Relaxed structures from a DFT study of an N vacancy near the interface of pseudomorphic Al0.25Ga0.75N on GaN(0001)

They can include metastable forms and reference structures, such as a clean host or a free molecule. Learned potentials proposed many of the starting structures, and made any amorphous part.

A periodic cell (Al20Ga140N159, charge -1), relaxed in r2SCAN:
319
Lattice="12.7344 0 0 0 11.0283 0 0 0 25.7721" pbc="T T T"
N 3.174 1.825 0.681
N 6.366 1.827 0.724
N 9.557 1.825 0.681
N 12.733 1.822 0.713
N 1.589 4.577 0.712
N 4.784 4.569 0.685
N 7.948 4.569 0.685
N 11.143 4.577 0.712
N -0.001 7.336 0.668
N 3.182 7.332 0.715
N 6.366 7.329 0.669
N 9.55 7.332 0.714
N 1.593 10.091 0.719
N 4.773 10.078 0.737
N 7.959 10.078 0.737
N 11.139 10.091 0.719
Ga 1.593 0.906 1.338
Ga 4.767 0.904 1.327
Ga 7.965 0.904 1.328
Ga 11.138 0.906 1.338
Ga 3.187 3.656 1.327
Ga 6.366 3.658 1.344
Ga 9.545 3.656 1.326
Ga 12.733 3.658 1.343
Ga 1.584 6.418 1.333
Ga 4.78 6.409 1.323
Ga 7.952 6.409 1.323
Ga 11.147 6.418 1.333
Ga 6.366 9.158 1.348
Ga 12.733 9.168 1.335
Ga 3.18 9.168 1.353
Ga 9.552 9.168 1.353
N 1.591 0.908 3.298
N 4.771 0.907 3.293
N 7.96 0.907 3.293
N 11.141 0.908 3.298
N 3.184 3.665 3.29
N 6.366 3.666 3.3
N 9.547 3.665 3.29
N 12.733 3.664 3.299
N 1.588 6.422 3.293
N 4.775 6.419 3.287
N 7.956 6.419 3.287
N 11.144 6.422 3.293
N 3.179 9.176 3.307
N 6.366 9.172 3.305
N 9.552 9.176 3.307
N 12.733 9.176 3.295
Ga 3.183 1.828 3.927
Ga 6.366 1.825 3.923
Ga 9.549 1.828 3.927
Ga 12.733 1.826 3.929
Ga 1.592 4.584 3.925
Ga 4.774 4.584 3.928
Ga 7.958 4.584 3.928
Ga 11.14 4.584 3.925
Ga -0.001 7.341 3.932
Ga 3.183 7.337 3.927
Ga 6.366 7.335 3.929
Ga 9.549 7.337 3.926
Ga 1.589 10.098 3.931
Ga 4.774 10.098 3.928
Ga 7.958 10.098 3.928
Ga 11.143 10.098 3.931
N -0.001 1.833 5.886
N 3.182 1.833 5.885
N 6.366 1.832 5.883
N 9.55 1.833 5.885
N 1.591 4.59 5.883
N 4.774 4.59 5.885
N 7.958 4.59 5.885
N 11.141 4.59 5.883
N -0.001 7.347 5.888
N 3.183 7.345 5.885
N 6.366 7.344 5.886
N 9.549 7.345 5.885
N 1.59 10.104 5.888
N 4.774 10.104 5.886
N 7.959 10.104 5.886
N 11.143 10.104 5.888
Ga 1.59 0.914 6.521
Ga 4.774 0.914 6.519
Ga 7.957 0.914 6.519
Ga 11.142 0.914 6.521
Ga 3.182 3.672 6.52
Ga 6.366 3.671 6.519
Ga 9.55 3.672 6.52
Ga 12.733 3.672 6.52
Ga 1.591 6.428 6.521
Ga 4.774 6.428 6.521
Ga 7.958 6.428 6.521
Ga 11.141 6.428 6.521
Ga -0.001 9.186 6.524
Ga 3.182 9.185 6.521
Ga 6.366 9.185 6.518
Ga 9.55 9.185 6.521
N 1.589 0.92 8.476
N 4.774 0.92 8.473
N 7.958 0.92 8.473
N 11.142 0.92 8.476
N 3.181 3.678 8.474
N 6.366 3.678 8.476
N 9.55 3.678 8.474
N 12.733 3.677 8.477
N 1.59 6.434 8.475
N 4.773 6.435 8.475
N 7.959 6.435 8.475
N 11.142 6.434 8.475
N 3.181 9.192 8.477
N 6.366 9.193 8.473
N 9.55 9.192 8.477
N 12.733 9.192 8.478
Ga -0.001 1.838 9.116
Ga 3.182 1.839 9.111
Ga 6.366 1.838 9.112
Ga 9.55 1.839 9.111
Ga 1.591 4.598 9.114
Ga 4.772 4.598 9.112
Ga 7.96 4.598 9.112
Ga 11.141 4.598 9.114
Ga -0.001 7.354 9.114
Ga 3.181 7.354 9.114
Ga 6.366 7.356 9.109
Ga 9.551 7.354 9.114
Ga 1.589 10.112 9.117
Ga 4.775 10.112 9.113
Ga 7.957 10.112 9.113
Ga 11.143 10.112 9.117
N -0.001 1.843 11.071
N 3.181 1.844 11.06
N 6.366 1.843 11.065
N 9.551 1.844 11.06
N 1.591 4.605 11.068
N 4.77 4.605 11.065
N 7.962 4.605 11.065
N 11.141 4.605 11.068
N -0.001 7.361 11.065
N 3.18 7.36 11.067
N 6.366 7.364 11.058
N 9.553 7.36 11.067
N 1.588 10.119 11.071
N 4.776 10.119 11.066
N 7.956 10.119 11.066
N 11.145 10.119 11.071
Ga 1.592 0.929 11.716
Ga 4.772 0.928 11.709
Ga 7.96 0.929 11.709
Ga 11.14 0.929 11.716
Ga -0.001 3.683 11.704
Ga 3.179 3.68 11.707
Ga 6.366 3.686 11.693
Ga 9.553 3.68 11.707
Ga 1.589 6.442 11.713
Ga 4.775 6.447 11.704
Ga 7.957 6.447 11.704
Ga 11.143 6.442 11.713
Ga -0.001 9.197 11.716
Ga 3.183 9.201 11.703
Ga 6.366 9.2 11.712
Ga 9.55 9.201 11.703
N 6.366 3.695 13.634
N 12.733 3.687 13.648
N 3.182 9.209 13.647
N 9.55 9.209 13.647
N 1.622 0.951 13.673
N 4.742 0.952 13.662
N 7.99 0.953 13.662
N 11.111 0.951 13.673
N 3.176 3.649 13.659
N 9.556 3.649 13.659
N 1.559 6.464 13.669
N 4.803 6.474 13.656
N 7.929 6.474 13.656
N 11.173 6.464 13.669
N -0.001 9.168 13.673
N 6.366 9.175 13.667
Ga -0.001 1.85 14.302
Al 3.186 1.85 14.283
Ga 6.366 1.854 14.282
Al 9.547 1.85 14.283
Ga 1.59 4.607 14.293
Ga 4.765 4.616 14.266
Ga 7.967 4.616 14.266
Ga 11.142 4.607 14.293
Al -0.001 7.366 14.28
Ga 3.182 7.371 14.289
Al 6.366 7.371 14.269
Ga 9.551 7.371 14.289
Ga 1.591 10.126 14.298
Ga 4.775 10.13 14.298
Ga 7.957 10.13 14.298
Ga 11.141 10.125 14.298
N 3.191 1.852 16.174
N 6.366 1.91 16.221
N 9.542 1.852 16.173
N 1.558 4.592 16.245
N 4.783 4.61 16.203
N 7.949 4.61 16.203
N 11.174 4.592 16.245
N -0.001 7.37 16.171
N 3.178 7.414 16.239
N 6.366 7.374 16.157
N 9.554 7.414 16.239
N 4.746 10.122 16.248
N 7.986 10.121 16.248
N -0.001 1.886 16.256
N 1.62 10.114 16.25
N 11.112 10.113 16.25
Al 6.366 3.73 16.779
Ga 4.779 6.46 16.841
Ga 7.953 6.46 16.841
Ga 1.608 0.944 16.873
Ga 11.124 0.944 16.873
Ga 4.794 0.959 16.888
Ga 7.939 0.959 16.887
Al -0.001 3.69 16.854
Ga 3.186 3.682 16.852
Ga 9.546 3.682 16.852
Ga 1.586 6.453 16.854
Ga 11.146 6.453 16.854
Ga -0.001 9.201 16.86
Al 3.186 9.217 16.852
Ga 6.366 9.204 16.855
Al 9.546 9.217 16.852
N 6.366 3.843 18.607
N 12.733 3.685 18.742
N 3.184 9.218 18.737
N 9.548 9.218 18.737
N 1.641 0.961 18.832
N 4.79 0.979 18.833
N 7.944 0.978 18.831
N 11.091 0.961 18.832
N 3.187 3.646 18.806
N 9.545 3.646 18.806
N 1.558 6.462 18.808
N 4.794 6.498 18.791
N 7.938 6.498 18.791
N 11.174 6.462 18.808
N -0.001 9.166 18.815
N 6.366 9.169 18.801
Al 3.235 1.843 19.449
Al 9.498 1.843 19.449
Ga -0.001 1.852 19.428
Ga 1.591 4.594 19.415
Ga 4.781 4.632 19.376
Ga 7.951 4.632 19.377
Ga 11.141 4.594 19.415
Al -0.001 7.359 19.415
Ga 3.179 7.386 19.413
Al 6.366 7.372 19.401
Ga 9.552 7.386 19.413
Ga 1.602 10.122 19.422
Ga 4.782 10.142 19.419
Ga 7.95 10.142 19.419
Ga 11.13 10.122 19.421
Ga 6.368 2.084 19.58
N 3.3 1.791 21.343
N 9.432 1.79 21.342
N 4.784 4.604 21.339
N 7.949 4.605 21.34
N -0.001 7.338 21.304
N 6.366 7.325 21.29
N -0.001 1.852 21.385
N 1.563 4.546 21.372
N 11.169 4.546 21.372
N 3.165 7.378 21.371
N 9.567 7.379 21.371
N 4.73 10.013 21.363
N 8.001 10.014 21.363
N 1.623 10.081 21.378
N 11.109 10.082 21.378
Al 6.367 3.661 21.787
Ga 1.649 0.914 21.977
Ga 11.084 0.914 21.977
Ga 3.209 3.633 21.964
Ga 9.523 3.633 21.964
Al 12.733 3.653 21.975
Ga 1.584 6.411 21.97
Ga 4.774 6.437 21.965
Ga 7.958 6.437 21.965
Ga 11.148 6.412 21.969
Ga 6.365 9.146 21.968
Al 3.175 9.171 21.979
Al 9.556 9.172 21.979
Ga 12.733 9.177 21.975
Ga 5.02 0.818 22.053
Ga 7.712 0.819 22.052
N 6.366 3.608 23.752
N 1.624 0.919 23.938
N 11.108 0.919 23.937
N 3.182 3.612 23.928
N 9.55 3.612 23.927
N 12.733 3.657 23.871
N 1.554 6.43 23.93
N 4.811 6.427 23.927
N 7.921 6.427 23.927
N 11.178 6.431 23.93
N 6.366 9.119 23.939
N 12.733 9.131 23.936
N 3.179 9.161 23.876
N 9.552 9.162 23.876
N 4.718 0.896 24.018
N 8.013 0.897 24.016
Al 3.178 1.814 24.548
Ga 6.365 1.802 24.531
Al 9.553 1.814 24.547
Ga 12.733 1.82 24.524
Ga 1.591 4.571 24.526
Ga 4.796 4.55 24.485
Ga 7.936 4.55 24.485
Ga 11.141 4.571 24.525
Al -0.001 7.332 24.537
Ga 3.182 7.328 24.529
Al 6.366 7.325 24.538
Ga 9.549 7.328 24.529
Ga 1.596 10.088 24.533
Ga 11.136 10.088 24.533
Ga 4.768 10.069 24.554
Ga 7.963 10.069 24.554

A periodic cell (Al20Ga140N159, charge -1), relaxed in r2SCAN:
319
Lattice="12.7344 0 0 0 11.0283 0 0 0 25.7721" pbc="T T T"
N 3.215 1.839 0.633
N 0.028 1.848 0.717
N 6.384 1.847 0.713
N 9.588 1.854 0.701
N 1.612 4.599 0.711
N 4.791 4.603 0.72
N 7.983 4.606 0.732
N 11.169 4.605 0.72
N 0.019 7.359 0.67
N 3.201 7.363 0.708
N 6.381 7.359 0.669
N 9.57 7.361 0.719
N 1.611 10.114 0.708
N 4.79 10.126 0.678
N 7.978 10.104 0.731
N 11.16 10.115 0.723
Ga 1.628 0.93 1.319
Ga 4.793 0.929 1.325
Ga 7.985 0.928 1.322
Ga 11.167 0.928 1.345
Ga 0.022 3.683 1.347
Ga 3.204 3.668 1.322
Ga 6.385 3.681 1.339
Ga 9.576 3.683 1.349
Ga 1.607 6.442 1.33
Ga 4.795 6.443 1.333
Ga 7.97 6.449 1.339
Ga 11.166 6.445 1.338
Ga 0.019 9.191 1.334
Ga 3.207 9.203 1.328
Ga 6.376 9.195 1.324
Ga 9.567 9.196 1.353
N 1.611 0.925 3.285
N 4.785 0.923 3.288
N 7.974 0.925 3.291
N 11.159 0.923 3.303
N 0.013 3.68 3.303
N 3.195 3.674 3.287
N 6.38 3.681 3.3
N 9.565 3.682 3.306
N 1.603 6.438 3.291
N 4.788 6.439 3.293
N 7.968 6.442 3.299
N 11.157 6.439 3.298
N 0.014 9.191 3.295
N 3.198 9.196 3.289
N 6.374 9.193 3.289
N 9.565 9.194 3.309
Ga 0.018 1.84 3.927
Ga 3.198 1.84 3.928
Ga 6.38 1.84 3.921
Ga 9.563 1.841 3.93
Ga 1.607 4.598 3.924
Ga 4.785 4.598 3.922
Ga 7.97 4.601 3.929
Ga 11.156 4.601 3.933
Ga 0.013 7.356 3.931
Ga 3.195 7.357 3.922
Ga 6.376 7.359 3.93
Ga 9.562 7.355 3.932
Ga 1.606 10.114 3.921
Ga 4.786 10.114 3.925
Ga 7.967 10.114 3.922
Ga 11.157 10.112 3.931
N 0.007 1.839 5.886
N 3.189 1.839 5.885
N 6.372 1.838 5.883
N 9.556 1.839 5.888
N 1.598 4.596 5.883
N 4.779 4.596 5.882
N 7.964 4.597 5.887
N 11.149 4.597 5.89
N 0.005 7.353 5.888
N 3.188 7.354 5.882
N 6.372 7.354 5.887
N 9.556 7.352 5.889
N 1.597 10.111 5.881
N 4.78 10.111 5.883
N 7.963 10.11 5.884
N 11.148 10.11 5.889
Ga 1.597 0.919 6.52
Ga 4.781 0.92 6.519
Ga 7.963 0.919 6.519
Ga 11.148 0.92 6.521
Ga 0.006 3.677 6.521
Ga 3.188 3.677 6.519
Ga 6.371 3.676 6.519
Ga 9.555 3.677 6.521
Ga 1.597 6.434 6.519
Ga 4.779 6.434 6.517
Ga 7.963 6.434 6.522
Ga 11.147 6.434 6.524
Ga 0.005 9.191 6.52
Ga 3.188 9.191 6.519
Ga 6.371 9.192 6.52
Ga 9.554 9.191 6.521
N 1.588 0.917 8.475
N 4.773 0.916 8.475
N 7.956 0.917 8.475
N 11.139 0.917 8.476
N 3.181 3.674 8.474
N 6.365 3.674 8.477
N 9.548 3.674 8.477
N 12.731 3.674 8.479
N 1.589 6.431 8.475
N 4.773 6.431 8.473
N 7.956 6.431 8.478
N 11.139 6.431 8.479
N 3.18 9.187 8.477
N 6.364 9.188 8.476
N 9.547 9.188 8.479
N 12.731 9.188 8.476
Ga 3.18 1.836 9.11
Ga 6.364 1.834 9.114
Ga 9.547 1.836 9.113
Ga 12.729 1.834 9.114
Ga 1.589 4.593 9.114
Ga 4.772 4.593 9.112
Ga 7.957 4.593 9.116
Ga 11.137 4.593 9.117
Ga 3.181 7.347 9.113
Ga 6.364 7.349 9.113
Ga 9.546 7.349 9.118
Ga 12.731 7.35 9.113
Ga 1.587 10.107 9.112
Ga 4.773 10.107 9.113
Ga 7.954 10.108 9.114
Ga 11.139 10.108 9.116
N 3.172 1.833 11.062
N 6.356 1.83 11.068
N 9.539 1.834 11.065
N 12.72 1.831 11.068
N 1.583 4.591 11.067
N 4.764 4.591 11.066
N 7.952 4.591 11.071
N 11.128 4.591 11.072
N 3.174 7.341 11.067
N 6.359 7.345 11.064
N 9.54 7.345 11.073
N 12.723 7.346 11.065
N 1.577 10.104 11.065
N 4.768 10.103 11.067
N 7.947 10.106 11.068
N 11.133 10.106 11.071
Ga 1.579 0.913 11.704
Ga 4.762 0.913 11.708
Ga 7.949 0.914 11.712
Ga 11.126 0.915 11.715
Ga 3.174 3.672 11.707
Ga 6.356 3.67 11.701
Ga 9.538 3.668 11.718
Ga 12.722 3.671 11.7
Ga 1.579 6.428 11.711
Ga 4.768 6.427 11.713
Ga 7.947 6.427 11.717
Ga 11.132 6.429 11.715
Ga 3.171 9.182 11.694
Ga 6.359 9.181 11.71
Ga 9.538 9.185 11.705
Ga 12.721 9.183 11.711
N 6.351 3.667 13.643
N 12.715 3.67 13.644
N 3.162 9.175 13.635
N 9.53 9.184 13.649
N 1.597 0.927 13.658
N 4.723 0.925 13.662
N 7.97 0.929 13.666
N 11.086 0.93 13.672
N 3.168 3.638 13.661
N 9.531 3.631 13.677
N 1.542 6.443 13.668
N 4.793 6.44 13.67
N 7.913 6.439 13.676
N 11.155 6.445 13.672
N 6.357 9.142 13.664
N 12.713 9.146 13.668
Al 3.156 1.833 14.258
Ga 6.347 1.829 14.289
Al 9.524 1.828 14.29
Ga 12.711 1.831 14.288
Ga 1.573 4.586 14.29
Ga 4.763 4.583 14.298
Ga 7.936 4.582 14.305
Ga 11.124 4.588 14.295
Ga 3.168 7.339 14.29
Al 6.352 7.342 14.282
Ga 9.532 7.347 14.299
Al 12.716 7.344 14.278
Ga 1.573 10.099 14.283
Ga 4.757 10.089 14.273
Ga 7.94 10.107 14.301
Ga 11.121 10.101 14.295
N 3.136 1.838 16.136
N 9.509 1.826 16.182
N 6.328 1.856 16.234
N 12.7 1.867 16.238
N 1.538 4.567 16.241
N 11.15 4.572 16.247
N 6.349 7.338 16.172
N 12.714 7.343 16.169
N 3.166 7.364 16.24
N 1.6 10.078 16.233
N 4.721 10.054 16.212
N 11.085 10.082 16.246
N 4.795 4.558 16.252
N 7.897 4.559 16.26
N 9.527 7.385 16.252
N 7.964 10.096 16.254
Ga 1.566 0.912 16.84
Ga 4.715 0.893 16.795
Ga 3.164 3.658 16.848
Al 12.711 3.667 16.85
Al 3.159 9.169 16.837
Ga 7.912 0.926 16.9
Ga 11.102 0.915 16.857
Al 6.343 3.637 16.883
Ga 9.529 3.659 16.864
Ga 1.565 6.424 16.854
Ga 4.768 6.417 16.864
Ga 7.931 6.423 16.862
Ga 11.126 6.433 16.86
Ga 6.348 9.174 16.856
Al 9.52 9.192 16.864
Ga 12.71 9.176 16.853
N 4.607 0.865 18.693
N 12.715 3.671 18.738
N 3.144 9.148 18.721
N 1.565 0.923 18.788
N 11.069 0.933 18.802
N 3.17 3.63 18.799
N 6.35 3.611 18.782
N 9.539 3.638 18.811
N 1.539 6.437 18.806
N 4.802 6.426 18.821
N 7.91 6.44 18.811
N 11.155 6.455 18.812
N 6.353 9.145 18.805
N 12.706 9.145 18.804
N 9.514 9.204 18.753
N 7.912 0.966 18.86
Al 3.127 1.819 19.376
Al 9.513 1.84 19.437
Ga 12.695 1.837 19.419
Ga 1.575 4.578 19.415
Ga 4.789 4.553 19.441
Ga 7.935 4.572 19.425
Ga 11.134 4.593 19.422
Ga 3.171 7.331 19.417
Al 6.358 7.349 19.42
Al 12.72 7.348 19.414
Ga 9.529 7.369 19.423
Ga 1.576 10.093 19.404
Ga 4.73 10.075 19.381
Ga 11.112 10.108 19.421
Ga 7.929 10.143 19.466
Ga 6.17 1.75 19.555
N 3.128 1.841 21.261
N 9.649 1.872 21.302
N 0.011 7.357 21.301
N 6.379 7.37 21.307
N 4.724 10.055 21.335
N 0.015 1.881 21.372
N 4.898 4.503 21.399
N 1.585 4.576 21.37
N 7.987 4.629 21.373
N 11.206 4.607 21.377
N 3.201 7.359 21.373
N 9.555 7.444 21.378
N 1.624 10.077 21.361
N 11.117 10.102 21.377
N 7.97 10.212 21.414
Ga 4.842 0.97 21.72
Ga 1.603 0.914 21.965
Ga 11.16 0.931 21.985
Al 6.539 3.602 22.042
Al 0.022 3.681 21.973
Ga 3.219 3.651 21.96
Ga 9.588 3.683 21.98
Ga 1.595 6.431 21.974
Ga 4.819 6.405 21.973
Ga 7.97 6.473 21.978
Ga 11.15 6.465 21.975
Al 3.188 9.176 21.963
Ga 6.378 9.228 21.965
Ga 12.733 9.185 21.973
Al 9.526 9.261 21.982
Ga 7.917 1.237 22.055
N 4.802 0.973 23.802
N 1.657 0.941 23.924
N 11.146 0.948 23.948
N 3.207 3.646 23.922
N 9.582 3.646 23.948
N 0.024 3.683 23.869
N 6.393 3.707 23.924
N 1.574 6.46 23.933
N 4.828 6.461 23.93
N 7.946 6.468 23.94
N 11.195 6.465 23.935
N 0.016 9.157 23.933
N 3.201 9.199 23.857
N 6.387 9.16 23.928
N 9.572 9.2 23.876
N 8.06 0.933 24.035
Ga 0.036 1.849 24.531
Al 3.237 1.838 24.485
Ga 6.411 1.845 24.512
Ga 1.614 4.596 24.525
Ga 4.798 4.605 24.533
Ga 11.173 4.604 24.533
Al 0.018 7.36 24.54
Ga 3.205 7.368 24.521
Al 6.383 7.366 24.536
Ga 9.57 7.372 24.532
Ga 1.616 10.113 24.522
Ga 4.799 10.148 24.471
Ga 7.986 10.115 24.537
Ga 11.156 10.117 24.537
Al 9.595 1.847 24.575
Ga 7.991 4.611 24.55

A periodic cell (Al20Ga140N159, net moment 1 μB), relaxed in r2SCAN:
319
Lattice="12.7344 0 0 0 11.0283 0 0 0 25.7721" pbc="T T T"
N 3.18 1.83 0.671
N 6.366 1.834 0.717
N 9.552 1.83 0.671
N 12.733 1.83 0.711
N 1.589 4.585 0.711
N 4.781 4.58 0.697
N 7.951 4.58 0.697
N 11.142 4.585 0.711
N -0.001 7.343 0.666
N 3.183 7.342 0.712
N 6.366 7.34 0.666
N 9.549 7.343 0.712
N 1.593 10.099 0.714
N 4.773 10.094 0.722
N 7.959 10.094 0.722
N 11.139 10.099 0.714
Ga 1.594 0.913 1.339
Ga 4.767 0.913 1.337
Ga 7.964 0.913 1.337
Ga 11.137 0.913 1.339
Ga 3.184 3.662 1.334
Ga 9.548 3.662 1.334
Ga 12.733 3.666 1.348
Ga 1.585 6.427 1.337
Ga 4.78 6.423 1.333
Ga 7.952 6.423 1.333
Ga 11.147 6.427 1.337
Ga 6.366 9.171 1.345
Ga 12.733 9.175 1.338
Ga 6.366 3.667 1.352
Ga 3.181 9.178 1.353
Ga 9.551 9.179 1.353
N 1.592 0.914 3.295
N 4.772 0.914 3.293
N 7.96 0.914 3.293
N 11.14 0.914 3.295
N 3.184 3.67 3.291
N 6.366 3.671 3.301
N 9.548 3.669 3.29
N 12.733 3.67 3.299
N 1.588 6.428 3.293
N 4.776 6.426 3.289
N 7.956 6.426 3.289
N 11.143 6.428 3.292
N 3.181 9.183 3.303
N 6.366 9.18 3.298
N 9.55 9.183 3.303
N 12.733 9.182 3.294
Ga -0.001 1.832 3.932
Ga 3.183 1.833 3.933
Ga 6.366 1.831 3.93
Ga 9.549 1.833 3.933
Ga 1.591 4.59 3.93
Ga 4.773 4.59 3.932
Ga 7.959 4.59 3.932
Ga 11.14 4.59 3.93
Ga -0.001 7.347 3.935
Ga 3.183 7.344 3.931
Ga 6.366 7.344 3.934
Ga 9.549 7.344 3.931
Ga 1.589 10.104 3.932
Ga 4.774 10.104 3.932
Ga 7.957 10.104 3.932
Ga 11.143 10.104 3.932
N -0.001 1.836 5.887
N 3.182 1.836 5.887
N 6.366 1.835 5.886
N 9.55 1.836 5.887
N 1.591 4.593 5.885
N 4.774 4.593 5.886
N 7.958 4.593 5.886
N 11.141 4.593 5.885
N -0.001 7.35 5.888
N 3.183 7.349 5.886
N 6.366 7.349 5.888
N 9.55 7.349 5.886
N 1.59 10.107 5.887
N 4.774 10.107 5.887
N 7.958 10.107 5.887
N 11.142 10.107 5.887
Ga 1.59 0.917 6.524
Ga 4.774 0.917 6.523
Ga 7.958 0.917 6.523
Ga 11.142 0.917 6.524
Ga 3.182 3.674 6.524
Ga 6.366 3.674 6.524
Ga 9.55 3.674 6.524
Ga 12.733 3.674 6.523
Ga 1.591 6.431 6.524
Ga 4.774 6.431 6.524
Ga 7.958 6.431 6.524
Ga 11.141 6.431 6.524
Ga -0.001 9.188 6.525
Ga 3.182 9.188 6.524
Ga 6.366 9.188 6.523
Ga 9.55 9.188 6.524
N 1.59 0.92 8.478
N 4.774 0.92 8.477
N 7.958 0.92 8.477
N 11.142 0.92 8.478
N 3.182 3.677 8.478
N 6.366 3.677 8.48
N 9.55 3.677 8.478
N 12.733 3.677 8.48
N 1.59 6.434 8.478
N 4.774 6.434 8.478
N 7.958 6.434 8.478
N 11.141 6.434 8.478
N -0.001 9.191 8.479
N 3.182 9.191 8.48
N 6.366 9.192 8.477
N 9.55 9.191 8.48
Ga -0.001 1.838 9.117
Ga 3.182 1.839 9.113
Ga 6.366 1.838 9.115
Ga 9.55 1.839 9.113
Ga 1.591 4.597 9.116
Ga 4.773 4.597 9.115
Ga 7.959 4.597 9.115
Ga 11.141 4.597 9.116
Ga -0.001 7.353 9.114
Ga 3.182 7.353 9.116
Ga 6.366 7.354 9.113
Ga 9.55 7.353 9.116
Ga 1.589 10.111 9.117
Ga 4.775 10.111 9.115
Ga 7.957 10.111 9.115
Ga 11.143 10.111 9.117
N -0.001 1.839 11.073
N 3.182 1.841 11.065
N 6.366 1.839 11.07
N 9.551 1.841 11.065
N 1.592 4.6 11.071
N 4.771 4.601 11.07
N 7.961 4.601 11.07
N 11.14 4.6 11.071
N -0.001 7.356 11.067
N 3.181 7.355 11.071
N 6.366 7.358 11.065
N 9.551 7.355 11.071
N 1.588 10.115 11.073
N 4.776 10.115 11.071
N 7.956 10.115 11.071
N 11.144 10.115 11.073
Ga 1.592 0.924 11.713
Ga 4.772 0.924 11.71
Ga 7.96 0.924 11.71
Ga 11.14 0.924 11.713
Ga -0.001 3.68 11.702
Ga 3.181 3.677 11.709
Ga 6.366 3.681 11.696
Ga 9.551 3.677 11.709
Ga 1.589 6.438 11.711
Ga 4.775 6.44 11.707
Ga 7.957 6.44 11.707
Ga 11.143 6.438 11.711
Ga -0.001 9.193 11.713
Ga 3.182 9.196 11.701
Ga 6.366 9.194 11.711
Ga 9.55 9.196 11.701
N 6.366 3.686 13.643
N 12.733 3.681 13.649
N 3.182 9.2 13.649
N 9.549 9.2 13.649
N 1.622 0.944 13.674
N 4.743 0.944 13.668
N 7.989 0.945 13.668
N 11.11 0.944 13.674
N 3.179 3.644 13.668
N 9.552 3.644 13.667
N 1.559 6.457 13.671
N 4.804 6.462 13.665
N 7.928 6.462 13.665
N 11.173 6.457 13.671
N 6.366 9.164 13.671
N 12.733 9.161 13.673
Ga -0.001 1.844 14.293
Al 3.184 1.844 14.278
Ga 6.366 1.846 14.281
Al 9.548 1.844 14.278
Ga 1.59 4.601 14.288
Ga 4.769 4.605 14.275
Ga 7.963 4.605 14.275
Ga 11.142 4.601 14.288
Al -0.001 7.359 14.276
Ga 3.181 7.362 14.286
Al 6.366 7.361 14.27
Ga 9.551 7.362 14.286
Ga 1.59 10.117 14.291
Ga 4.774 10.119 14.291
Ga 7.958 10.119 14.29
Ga 11.142 10.117 14.291
N 3.188 1.843 16.174
N 9.545 1.843 16.174
N 6.366 1.891 16.233
N 1.559 4.583 16.245
N 4.795 4.593 16.226
N 7.937 4.593 16.226
N 11.173 4.584 16.245
N -0.001 7.36 16.17
N 3.18 7.401 16.242
N 6.366 7.362 16.163
N 9.552 7.401 16.242
N 1.621 10.102 16.248
N 4.745 10.107 16.248
N 7.987 10.107 16.248
N 11.111 10.102 16.248
N -0.001 1.879 16.252
Al -0.001 3.682 16.847
Ga 3.183 3.675 16.846
Al 6.366 3.701 16.805
Ga 9.549 3.675 16.846
Ga 1.585 6.444 16.848
Ga 4.779 6.449 16.84
Ga 7.954 6.449 16.84
Ga 11.147 6.444 16.848
Al 3.184 9.203 16.845
Ga 6.366 9.192 16.847
Al 9.548 9.203 16.845
Ga 1.602 0.932 16.859
Ga 4.782 0.94 16.862
Ga 7.95 0.94 16.861
Ga 11.13 0.932 16.859
Ga -0.001 9.191 16.852
N 12.733 3.679 18.738
N 6.366 3.756 18.673
N 3.184 9.204 18.736
N 9.547 9.204 18.736
N 1.635 0.949 18.821
N 11.097 0.949 18.821
N 4.772 0.959 18.824
N 7.962 0.958 18.823
N 3.185 3.639 18.806
N 9.547 3.639 18.805
N 1.558 6.456 18.806
N 4.801 6.473 18.797
N 7.931 6.473 18.797
N 11.174 6.456 18.806
N 6.366 9.157 18.801
N 12.733 9.158 18.81
Ga -0.001 1.847 19.416
Al 3.21 1.84 19.426
Al 9.523 1.84 19.426
Ga 1.587 4.592 19.409
Ga 4.776 4.613 19.384
Ga 7.956 4.613 19.384
Ga 11.145 4.592 19.409
Al -0.001 7.354 19.409
Ga 3.18 7.371 19.407
Al 6.366 7.359 19.401
Ga 9.552 7.371 19.407
Ga 1.599 10.112 19.413
Ga 4.777 10.118 19.409
Ga 7.955 10.118 19.408
Ga 11.133 10.112 19.413
Ga 6.368 1.958 19.483
N 3.26 1.81 21.321
N 9.472 1.81 21.32
N 4.795 4.582 21.348
N 7.937 4.583 21.348
N 6.366 7.335 21.291
N 12.733 7.343 21.299
N -0.001 1.861 21.375
N 1.562 4.557 21.368
N 11.17 4.557 21.368
N 3.176 7.382 21.366
N 9.556 7.383 21.366
N 1.625 10.084 21.371
N 4.741 10.053 21.363
N 7.99 10.054 21.362
N 11.107 10.084 21.371
Al 6.366 3.717 21.9
Ga 1.624 0.913 21.975
Ga 4.897 0.869 22.01
Ga 7.835 0.87 22.009
Ga 11.108 0.913 21.975
Ga 3.191 3.648 21.971
Ga 9.54 3.648 21.97
Al 12.733 3.663 21.974
Ga 1.583 6.422 21.97
Ga 4.775 6.44 21.969
Ga 7.957 6.441 21.969
Ga 11.148 6.423 21.97
Al 3.178 9.18 21.976
Ga 6.365 9.159 21.971
Al 9.554 9.181 21.976
Ga 12.733 9.178 21.973
N 6.366 3.636 23.8
N 1.626 0.928 23.93
N 11.106 0.928 23.93
N 3.182 3.623 23.926
N 9.55 3.623 23.926
N 12.733 3.665 23.866
N 1.555 6.441 23.927
N 4.811 6.436 23.924
N 7.921 6.437 23.924
N 11.177 6.441 23.927
N 6.366 9.132 23.931
N 12.733 9.14 23.93
N 3.182 9.175 23.868
N 9.549 9.175 23.868
N 4.733 0.918 23.968
N 7.998 0.919 23.967
Al 3.178 1.826 24.545
Ga 6.365 1.819 24.539
Al 9.553 1.826 24.544
Ga 12.733 1.83 24.529
Ga 1.587 4.582 24.53
Ga 4.781 4.572 24.513
Ga 7.951 4.572 24.513
Ga 11.145 4.582 24.53
Al -0.001 7.341 24.539
Ga 3.181 7.341 24.532
Al 6.366 7.336 24.541
Ga 9.55 7.341 24.532
Ga 1.595 10.096 24.534
Ga 4.77 10.083 24.545
Ga 7.961 10.084 24.544
Ga 11.137 10.096 24.534
